Relaxed structures: P63mc InN(0001)A on I41/amd CaCrO4(100)

8 cells of InN(0001)A on 2 of CaCrO4(100), with [11-20] along [010]; the film is strained by +2.0% and +1.9% in the plane and −1.6% along its normal. The learned potential PET-MAD placed the film on the substrate, for up to three pairs of terminations. DFT then relaxed up to 6 Å on each side of the interface, with the rest of the substrate held and the rest of the film rigid, and the same atoms of each slab alone.

The interface (20 Ca, 20 Cr, 64 In, 64 N and 80 O atoms), relaxed in r2SCAN+rVV10:
248
Lattice="0 7.2173 0 -12.5123 0 0 0 0 53.76" pbc="T T F"
O -9.941 3.602 7.235
O -3.684 3.602 7.235
O -10.39 7.202 7.234
O -4.134 7.202 7.234
O -8.338 1.289 8.409
O -2.082 1.289 8.409
O -11.992 2.297 8.412
O -5.735 2.297 8.412
O -11.995 4.896 8.422
O -5.739 4.896 8.422
O -8.335 5.907 8.425
O -2.079 5.907 8.425
Cr -10.974 3.598 8.465
Cr -4.718 3.598 8.465
Cr -9.357 7.206 8.464
Cr -3.1 7.206 8.464
Ca -7.874 3.598 8.584
Ca -1.618 3.598 8.584
Ca -12.459 7.207 8.584
Ca -6.203 7.207 8.584
O -10.006 3.594 9.804
O -3.75 3.594 9.804
O -10.325 7.212 9.804
O -4.069 7.212 9.804
O -6.808 0.003 10.813
O -0.552 0.003 10.813
O -7.263 3.6 10.813
O -1.007 3.6 10.813
O -8.81 1.297 12.116
O -2.554 1.297 12.116
O -11.522 2.306 12.123
O -5.266 2.306 12.123
Ca -9.397 3.607 12.092
Cr -6.262 3.605 12.113
Ca -3.14 3.607 12.092
Cr -0.006 3.605 12.113
O -11.525 4.906 12.113
O -5.269 4.906 12.113
O -8.805 5.914 12.112
O -2.548 5.914 12.112
Ca -10.934 7.215 12.09
Cr -7.812 7.216 12.112
Ca -4.678 7.215 12.09
Cr -1.556 7.216 12.112
O -6.811 0 13.406
O -0.554 0 13.406
O -7.266 3.609 13.406
O -1.01 3.609 13.406
O -10.394 0 14.396
O -4.138 0 14.396
O -9.939 3.609 14.396
O -3.683 3.609 14.396
Cr -9.384 0 15.705
Ca -6.256 0 15.705
Cr -3.128 0 15.705
Ca 0 0 15.705
O -8.375 1.309 15.705
O -2.119 1.309 15.705
O -11.958 2.299 15.705
O -5.702 2.299 15.705
Cr -10.948 3.609 15.705
Ca -7.82 3.609 15.705
Cr -4.692 3.609 15.705
Ca -1.564 3.609 15.705
O -11.958 4.918 15.705
O -5.702 4.918 15.705
O -8.375 5.908 15.705
O -2.119 5.908 15.705
O -10.394 0 17.015
O -4.138 0 17.015
O -9.939 3.609 17.015
O -3.683 3.609 17.015
O -6.811 0 18.004
O -0.554 0 18.004
O -7.266 3.609 18.004
O -1.01 3.609 18.004
Ca -4.673 0.001 19.314
O -8.812 1.28 19.342
O -2.559 1.292 19.33
O -11.516 2.285 19.304
O -5.253 2.317 19.335
Ca -9.381 3.594 19.262
Cr -6.253 3.62 19.294
Ca -3.119 3.613 19.307
Cr -0.001 3.592 19.296
O -11.508 4.891 19.308
O -5.25 4.917 19.288
O -8.813 5.905 19.277
O -2.562 5.914 19.271
Ca -10.927 7.19 19.332
Cr -7.811 7.199 19.303
Cr -1.559 7.207 19.293
O -1.013 3.592 20.586
O -7.264 3.652 20.588
O -6.806 7.168 20.617
O -0.544 7.174 20.594
O -9.863 3.618 21.555
O -3.595 3.873 21.674
O -10.231 7.026 21.74
O -3.981 7.049 21.678
O -5.565 2.277 22.465
O -11.908 2.234 22.619
O -11.951 4.886 22.667
Cr -10.98 3.572 22.76
Ca -7.867 3.632 22.818
Cr -4.715 3.599 22.839
Ca -6.211 7.2 22.822
Ca -0.008 7.18 22.775
Ca -1.527 3.587 22.914
O -5.805 4.836 23.011
O -2.11 1.268 23.065
Cr -3.118 7.179 23.062
O -8.496 1.302 23.231
Cr -9.473 7.073 23.191
O -2.076 5.914 23.328
O -8.293 5.915 23.526
O -10.031 3.583 24.139
N -7.51 1.614 24.166
O -4.326 0.056 24.251
O -3.887 3.404 24.285
O -10.735 7.176 24.346
N -0.533 3.517 25.015
In -11.069 3.53 26.114
In -1.36 1.917 26.229
In -1.366 5.149 26.206
In -7.75 1.716 26.285
In -4.56 3.51 26.378
In -7.75 5.317 26.45
In -4.472 7.164 26.389
In -10.814 7.133 26.504
N -5.623 5.352 26.834
N -2.336 7.142 26.771
N -5.635 1.712 26.896
N -8.827 3.525 26.867
N -11.812 1.691 27.018
N -11.828 5.366 27.011
N -8.712 7.124 26.976
N -2.592 3.54 27.099
In -2.395 7.136 29.017
In -5.603 1.722 29.105
In -8.764 3.515 29.076
In -11.846 5.321 29.148
In -5.587 5.334 29.107
In -11.844 1.73 29.153
In -2.483 3.53 29.202
In -8.719 7.138 29.169
N -7.682 1.734 29.736
N -7.673 5.312 29.718
N -4.513 7.135 29.684
N -1.422 1.713 29.761
N -10.803 3.527 29.776
N -4.595 3.528 29.761
N -1.421 5.344 29.763
N -10.796 7.133 29.769
In -7.68 1.722 31.927
In -1.423 1.722 31.927
In -10.808 3.526 31.927
In -4.551 3.526 31.927
In -7.68 5.331 31.927
In -1.423 5.331 31.927
In -10.808 7.135 31.927
In -4.551 7.135 31.927
N -11.851 1.722 32.569
N -5.595 1.722 32.569
N -8.723 3.527 32.569
N -2.467 3.527 32.569
N -11.851 5.331 32.569
N -5.595 5.331 32.569
N -8.723 7.135 32.569
N -2.467 7.135 32.569
In -11.851 1.721 34.743
In -5.595 1.721 34.743
In -8.723 3.525 34.743
In -2.467 3.525 34.743
In -11.851 5.33 34.743
In -5.595 5.33 34.743
In -8.723 7.134 34.743
In -2.467 7.134 34.743
N -7.679 1.721 35.385
N -1.423 1.721 35.385
N -10.807 3.525 35.385
N -4.551 3.525 35.385
N -7.679 5.33 35.385
N -1.423 5.33 35.385
N -10.807 7.134 35.385
N -4.551 7.134 35.385
In -7.68 1.722 37.559
In -1.423 1.722 37.559
In -10.808 3.526 37.559
In -4.551 3.526 37.559
In -7.68 5.331 37.559
In -1.423 5.331 37.559
In -10.808 7.135 37.559
In -4.551 7.135 37.559
N -11.851 1.722 38.202
N -5.595 1.722 38.202
N -8.723 3.527 38.202
N -2.467 3.527 38.202
N -11.851 5.331 38.202
N -5.595 5.331 38.202
N -8.723 7.135 38.202
N -2.467 7.135 38.202
In -11.851 1.721 40.375
In -5.595 1.721 40.375
In -8.723 3.525 40.375
In -2.467 3.525 40.375
In -11.851 5.33 40.375
In -5.595 5.33 40.375
In -8.723 7.134 40.375
In -2.467 7.134 40.375
N -7.679 1.721 41.017
N -1.423 1.721 41.017
N -10.807 3.525 41.017
N -4.551 3.525 41.017
N -7.679 5.33 41.017
N -1.423 5.33 41.017
N -10.807 7.134 41.017
N -4.551 7.134 41.017
In -7.681 1.719 43.167
In -1.398 1.72 43.192
In -10.821 3.502 43.191
In -4.565 3.546 43.189
In -7.654 5.328 43.192
In -1.425 5.327 43.167
In -4.564 7.111 43.191
In -10.822 7.155 43.189
N -11.851 1.72 43.785
N -5.616 1.721 43.816
N -8.713 3.506 43.816
N -2.458 3.542 43.819
N -11.873 5.33 43.816
N -5.595 5.328 43.785
N -2.456 7.115 43.816
N -8.715 7.15 43.819
In -2.588 0.122 45.969
In -11.851 1.719 46.005
In -5.353 1.718 45.967
In -2.596 3.307 45.971
In -8.845 3.731 45.969
In -11.609 5.326 45.967
In -5.595 5.328 46.005
In -8.852 6.915 45.971
N -1.388 1.717 46.505
N -10.826 3.492 46.507
N -4.575 3.553 46.515
N -7.644 5.325 46.505
N -4.57 7.101 46.507
N -10.832 7.162 46.515

The strained slab of P63mc InN(0001)A alone (64 In and 64 N atoms), relaxed in r2SCAN+rVV10:
128
Lattice="0 7.2173 0 -12.5123 0 0 0 0 34.56" pbc="T T F"
N -6.642 7.132 6.53
N -0.386 7.132 6.53
In -7.598 1.525 7.652
In -1.341 1.525 7.652
In -7.598 5.522 7.652
In -1.342 5.522 7.652
In -11.066 7.132 7.717
In -4.81 7.132 7.716
In -10.703 3.523 8.153
N -8.562 3.523 8.184
In -4.447 3.523 8.153
N -2.305 3.523 8.184
N -8.978 7.132 8.376
N -2.722 7.132 8.376
N -11.835 1.806 8.517
N -5.579 1.806 8.517
N -11.835 5.24 8.517
N -5.579 5.24 8.517
In -8.616 3.523 10.507
In -2.359 3.523 10.507
In -8.785 7.132 10.531
In -2.528 7.131 10.531
In -11.845 1.716 10.653
In -5.588 1.716 10.653
In -11.845 5.329 10.653
In -5.589 5.329 10.653
N -7.689 1.699 11.211
N -1.433 1.699 11.211
N -10.725 3.523 11.201
N -4.469 3.523 11.201
N -7.689 5.347 11.211
N -1.433 5.347 11.211
N -10.823 7.131 11.261
N -4.567 7.131 11.261
In -7.667 1.718 13.396
In -1.411 1.718 13.396
In -10.795 3.523 13.396
In -4.539 3.523 13.396
In -7.667 5.327 13.396
In -1.411 5.327 13.396
In -10.795 7.131 13.396
In -4.539 7.131 13.396
N -11.839 1.719 14.039
N -5.582 1.719 14.039
N -8.71 3.523 14.039
N -2.454 3.523 14.039
N -11.839 5.327 14.039
N -5.582 5.327 14.039
N -8.71 7.132 14.039
N -2.454 7.132 14.039
In -11.838 1.718 16.212
In -5.582 1.718 16.212
In -8.71 3.522 16.212
In -2.454 3.522 16.212
In -11.838 5.326 16.212
In -5.582 5.326 16.212
In -8.71 7.13 16.212
In -2.454 7.13 16.212
N -7.666 1.718 16.854
N -1.41 1.718 16.854
N -10.794 3.522 16.854
N -4.538 3.522 16.854
N -7.666 5.326 16.854
N -1.41 5.326 16.854
N -10.794 7.13 16.854
N -4.538 7.13 16.854
In -7.667 1.718 19.028
In -1.411 1.718 19.028
In -10.795 3.523 19.028
In -4.539 3.523 19.028
In -7.667 5.327 19.028
In -1.411 5.327 19.028
In -10.795 7.131 19.028
In -4.539 7.131 19.028
N -11.839 1.719 19.671
N -5.582 1.719 19.671
N -8.71 3.523 19.671
N -2.454 3.523 19.671
N -11.839 5.327 19.671
N -5.582 5.327 19.671
N -8.71 7.132 19.671
N -2.454 7.132 19.671
In -11.838 1.718 21.844
In -5.582 1.718 21.844
In -8.71 3.522 21.844
In -2.454 3.522 21.844
In -11.838 5.326 21.844
In -5.582 5.326 21.844
In -8.71 7.13 21.844
In -2.454 7.13 21.844
N -7.666 1.718 22.486
N -1.41 1.718 22.486
N -10.794 3.522 22.486
N -4.538 3.522 22.486
N -7.666 5.326 22.486
N -1.41 5.326 22.486
N -10.794 7.13 22.486
N -4.538 7.13 22.486
In -7.669 1.715 24.636
In -1.413 5.324 24.636
In -1.386 1.716 24.661
In -10.808 3.498 24.66
In -4.553 3.543 24.659
In -7.642 5.325 24.661
In -4.552 7.107 24.66
In -10.809 7.152 24.659
N -11.838 1.716 25.254
N -5.604 1.718 25.285
N -8.7 3.503 25.285
N -2.446 3.538 25.288
N -11.86 5.326 25.285
N -5.582 5.325 25.254
N -8.702 7.147 25.288
N -2.444 7.111 25.285
In -2.576 0.119 27.439
In -5.34 1.714 27.437
In -2.583 3.303 27.44
In -8.832 3.727 27.439
In -11.596 5.323 27.437
In -8.84 6.912 27.44
In -11.838 1.716 27.474
In -5.582 5.324 27.474
N -1.375 1.713 27.974
N -10.814 3.489 27.976
N -4.563 3.55 27.984
N -7.631 5.322 27.974
N -4.558 7.097 27.976
N -10.819 7.158 27.984

The interface (20 Ca, 20 Cr, 64 In, 64 N and 80 O atoms), relaxed in r2SCAN+rVV10:
248
Lattice="0 7.2173 0 -12.5123 0 0 0 0 56" pbc="T T F"
O -9.941 3.602 7.286
O -3.684 3.602 7.286
O -10.39 7.202 7.285
O -4.134 7.202 7.285
O -8.338 1.289 8.459
O -2.082 1.289 8.459
O -11.992 2.297 8.463
O -5.735 2.297 8.463
Cr -10.974 3.598 8.516
Cr -4.718 3.598 8.516
O -11.995 4.896 8.473
O -5.739 4.896 8.473
O -8.335 5.907 8.476
O -2.079 5.907 8.476
Cr -9.357 7.206 8.515
Cr -3.1 7.206 8.515
Ca -7.874 3.598 8.635
Ca -1.618 3.598 8.635
Ca -12.459 7.207 8.635
Ca -6.203 7.207 8.635
O -10.006 3.594 9.855
O -3.75 3.594 9.855
O -10.325 7.212 9.855
O -4.069 7.212 9.855
O -6.808 0.003 10.864
O -0.552 0.003 10.864
O -7.263 3.6 10.864
O -1.007 3.6 10.864
Ca -9.397 3.607 12.143
Ca -3.14 3.607 12.143
Ca -10.934 7.215 12.141
Ca -4.678 7.215 12.141
O -8.81 1.297 12.167
O -2.554 1.297 12.167
O -11.522 2.306 12.174
O -5.266 2.306 12.174
Cr -6.262 3.605 12.164
Cr -0.006 3.605 12.164
O -11.525 4.906 12.164
O -5.269 4.906 12.164
O -8.805 5.914 12.163
O -2.548 5.914 12.163
Cr -7.812 7.216 12.163
Cr -1.556 7.216 12.163
O -6.811 0 13.457
O -0.554 0 13.457
O -7.266 3.609 13.457
O -1.01 3.609 13.457
O -10.394 0 14.447
O -4.138 0 14.447
O -9.939 3.609 14.447
O -3.683 3.609 14.447
Cr -9.384 0 15.756
Ca -6.256 0 15.756
Cr -3.128 0 15.756
Ca 0 0 15.756
O -8.375 1.309 15.756
O -2.119 1.309 15.756
O -11.958 2.299 15.756
O -5.702 2.299 15.756
Cr -10.948 3.609 15.756
Ca -7.82 3.609 15.756
Cr -4.692 3.609 15.756
Ca -1.564 3.609 15.756
O -11.958 4.918 15.756
O -5.702 4.918 15.756
O -8.375 5.908 15.756
O -2.119 5.908 15.756
O -10.394 0 17.066
O -4.138 0 17.066
O -9.939 3.609 17.066
O -3.683 3.609 17.066
O -6.811 0 18.055
O -0.554 0 18.055
O -7.266 3.609 18.055
O -1.01 3.609 18.055
Ca -10.941 0.011 19.34
O -8.812 1.311 19.342
Ca -9.393 3.619 19.335
Ca -3.137 3.607 19.335
O -11.521 4.918 19.347
O -2.558 5.915 19.346
Ca -4.684 7.215 19.34
Cr -7.811 0.012 19.353
O -2.554 1.298 19.367
O -11.525 2.319 19.372
O -5.264 2.308 19.355
Cr -6.267 3.606 19.354
Cr -0.011 3.62 19.354
O -5.27 4.908 19.364
O -8.811 5.929 19.372
Cr -1.556 7.213 19.353
O -6.802 0.028 20.66
O -7.282 3.6 20.656
O -1.026 3.635 20.656
O -0.546 7.202 20.66
O -10.306 0.102 21.648
O -3.759 3.598 21.643
O -10.015 3.669 21.642
O -4.048 7.155 21.649
Ca -6.233 0.001 22.891
Ca -12.489 0.051 22.889
Cr -11.002 3.645 22.95
Cr -4.747 3.625 22.95
Ca -1.617 3.611 22.878
Ca -7.873 3.659 22.877
Cr -3.101 0 22.982
Cr -9.358 0.052 22.981
O -2.109 1.312 22.996
O -12.018 2.349 22.975
O -5.757 2.325 23.05
O -12.013 4.945 23.048
O -5.763 4.92 22.973
O -8.365 5.957 23.008
O -8.321 1.334 23.124
O -2.063 5.937 23.138
O -10.466 0.029 24.222
O -4.21 0.034 24.222
O -9.937 3.608 24.226
O -3.682 3.665 24.226
In -10.416 0.029 26.423
In -4.159 0.045 26.423
In -4.145 3.626 26.396
In -10.401 3.664 26.396
In -7.259 1.833 26.532
In -1.003 5.457 26.53
N -12.482 0.02 26.811
N -6.225 0.053 26.811
N -6.209 3.61 26.797
N -12.464 3.681 26.797
N -9.364 1.844 26.873
N -3.198 1.834 26.899
N -3.108 5.447 26.873
N -9.455 5.457 26.898
In -0.018 0.08 28.979
In -3.107 1.841 29.023
In -0.012 3.605 28.968
In -6.268 3.687 28.968
In -9.364 5.45 29.023
In -6.274 7.211 28.98
In -9.389 1.843 29.107
In -3.132 5.448 29.107
N -7.289 1.843 29.635
N -1.033 5.448 29.635
N -10.442 0.04 29.658
N -4.186 0.034 29.658
N -1.046 1.845 29.683
N -10.441 3.645 29.658
N -4.185 3.646 29.658
N -7.303 5.446 29.683
In -10.43 0.037 31.835
In -4.174 0.037 31.835
In -7.302 1.841 31.835
In -1.046 1.841 31.835
In -10.43 3.645 31.835
In -4.174 3.645 31.835
In -7.302 5.45 31.835
In -1.046 5.45 31.835
N -6.258 0.037 32.476
N -0.002 0.037 32.476
N -9.386 1.841 32.476
N -3.13 1.841 32.476
N -6.258 3.645 32.476
N -0.002 3.645 32.476
N -9.386 5.45 32.476
N -3.13 5.45 32.476
In -6.259 0.038 34.651
In -0.003 0.038 34.651
In -9.387 1.842 34.651
In -3.131 1.842 34.651
In -6.259 3.646 34.651
In -0.003 3.646 34.651
In -9.387 5.451 34.651
In -3.131 5.451 34.651
N -10.43 0.038 35.294
N -4.174 0.038 35.294
N -7.302 1.842 35.294
N -1.046 1.842 35.294
N -10.43 3.647 35.294
N -4.174 3.647 35.294
N -7.302 5.451 35.294
N -1.046 5.451 35.294
In -10.43 0.037 37.467
In -4.174 0.037 37.467
In -7.302 1.841 37.467
In -1.046 1.841 37.467
In -10.43 3.645 37.467
In -4.174 3.645 37.467
In -7.302 5.45 37.467
In -1.046 5.45 37.467
N -6.258 0.037 38.109
N -0.002 0.037 38.109
N -9.386 1.841 38.109
N -3.13 1.841 38.109
N -6.258 3.645 38.109
N -0.002 3.645 38.109
N -9.386 5.45 38.109
N -3.13 5.45 38.109
In -6.259 0.038 40.283
In -0.003 0.038 40.283
In -9.387 1.842 40.283
In -3.131 1.842 40.283
In -6.259 3.646 40.283
In -0.003 3.646 40.283
In -9.387 5.451 40.283
In -3.131 5.451 40.283
N -10.43 0.038 40.926
N -4.174 0.038 40.926
N -7.302 1.842 40.926
N -1.046 1.842 40.926
N -10.43 3.647 40.926
N -4.174 3.647 40.926
N -7.302 5.451 40.926
N -1.046 5.451 40.926
In -10.429 0.038 43.126
In -4.173 0.033 43.126
In -7.305 1.84 43.125
In -1.046 1.84 43.084
In -10.43 3.641 43.126
In -4.173 3.647 43.126
In -7.303 5.448 43.084
In -1.049 5.448 43.125
N -6.267 0.023 43.672
N -0.01 0.048 43.67
N -9.387 1.84 43.669
N -3.116 1.84 43.668
N -0.011 3.631 43.672
N -6.266 3.657 43.67
N -9.373 5.449 43.668
N -3.13 5.449 43.669
In -12.507 0.019 45.874
In -6.251 0.048 45.875
In -9.386 1.838 45.909
In -3.149 1.837 45.871
In -6.251 3.628 45.874
In -12.507 3.656 45.875
In -9.405 5.446 45.871
In -3.13 5.446 45.909
N -10.428 0.036 46.235
N -4.172 0.029 46.234
N -7.307 1.837 46.241
N -10.428 3.637 46.234
N -4.172 3.645 46.235
N -1.051 5.446 46.241
N -1.047 1.838 46.519
N -7.303 5.447 46.519
In -1.06 1.837 48.706
In -7.316 5.446 48.706

The strained slab of P63mc InN(0001)A alone (64 In and 64 N atoms), relaxed in r2SCAN+rVV10:
128
Lattice="0 7.2173 0 -12.5123 0 0 0 0 35.84" pbc="T T F"
In -10.465 0.002 6.831
In -4.208 0.074 6.832
In -7.261 1.842 6.831
In -4.208 3.611 6.831
In -10.464 3.683 6.831
In -1.005 5.451 6.831
N -6.264 0.041 7.119
N -0.008 0.035 7.119
N -9.393 1.842 7.113
N -3.154 1.842 7.12
N -6.264 3.643 7.119
N -0.008 3.649 7.119
N -9.411 5.451 7.12
N -3.137 5.451 7.113
In -0.036 0.079 9.28
In -3.095 1.842 9.284
In -0.036 3.606 9.28
In -6.292 3.687 9.28
In -9.351 5.451 9.284
In -6.292 7.214 9.28
In -9.396 1.842 9.401
In -3.139 5.451 9.401
N -10.442 0.034 9.928
N -4.186 0.042 9.928
N -7.307 1.842 9.929
N -4.186 3.643 9.928
N -10.442 3.65 9.928
N -1.051 5.451 9.929
N -1.057 1.842 9.979
N -7.313 5.451 9.979
In -10.439 0.037 12.122
In -4.183 0.037 12.122
In -7.311 1.842 12.122
In -1.054 1.842 12.122
In -10.439 3.646 12.122
In -4.183 3.646 12.122
In -7.311 5.45 12.122
In -1.054 5.45 12.122
N -6.267 0.037 12.763
N -0.011 0.037 12.763
N -9.395 1.842 12.763
N -3.139 1.842 12.763
N -6.267 3.646 12.763
N -0.011 3.646 12.763
N -9.395 5.45 12.763
N -3.139 5.45 12.763
In -6.267 0.038 14.938
In -0.011 0.038 14.938
In -9.396 1.843 14.938
In -3.139 1.843 14.938
In -6.267 3.647 14.938
In -0.011 3.647 14.938
In -9.396 5.451 14.938
In -3.139 5.451 14.938
N -10.439 0.039 15.58
N -4.183 0.039 15.58
N -7.311 1.843 15.58
N -1.055 1.843 15.58
N -10.439 3.647 15.58
N -4.183 3.647 15.58
N -7.311 5.452 15.58
N -1.055 5.452 15.58
In -10.439 0.037 17.754
In -4.183 0.037 17.754
In -7.311 1.842 17.754
In -1.054 1.842 17.754
In -10.439 3.646 17.754
In -4.183 3.646 17.754
In -7.311 5.45 17.754
In -1.054 5.45 17.754
N -6.267 0.037 18.396
N -0.011 0.037 18.396
N -9.395 1.842 18.396
N -3.139 1.842 18.396
N -6.267 3.646 18.396
N -0.011 3.646 18.396
N -9.395 5.45 18.396
N -3.139 5.45 18.396
In -6.267 0.038 20.57
In -0.011 0.038 20.57
In -9.396 1.843 20.57
In -3.139 1.843 20.57
In -6.267 3.647 20.57
In -0.011 3.647 20.57
In -9.396 5.451 20.57
In -3.139 5.451 20.57
N -10.439 0.039 21.213
N -4.183 0.039 21.213
N -7.311 1.843 21.213
N -1.055 1.843 21.213
N -10.439 3.647 21.213
N -4.183 3.647 21.213
N -7.311 5.452 21.213
N -1.055 5.452 21.213
In -10.438 0.039 23.413
In -4.182 0.033 23.413
In -7.314 1.84 23.412
In -1.055 1.84 23.371
In -10.438 3.642 23.413
In -4.182 3.647 23.413
In -7.311 5.449 23.371
In -1.058 5.449 23.412
N -6.275 0.023 23.958
N -0.019 0.049 23.957
N -9.395 1.841 23.956
N -3.125 1.841 23.955
N -0.019 3.632 23.958
N -6.275 3.658 23.957
N -9.381 5.449 23.955
N -3.139 5.45 23.956
In -6.26 0.048 26.162
In -0.003 0.02 26.161
In -9.395 1.838 26.196
In -3.158 1.838 26.157
In -6.26 3.629 26.161
In -0.004 3.657 26.162
In -9.414 5.447 26.157
In -3.139 5.447 26.196
N -10.437 0.037 26.522
N -4.181 0.029 26.521
N -7.316 1.838 26.528
N -10.437 3.638 26.521
N -4.18 3.646 26.522
N -1.06 5.447 26.528
N -1.056 1.839 26.806
N -7.312 5.447 26.806
In -1.069 1.838 28.993
In -7.325 5.446 28.993
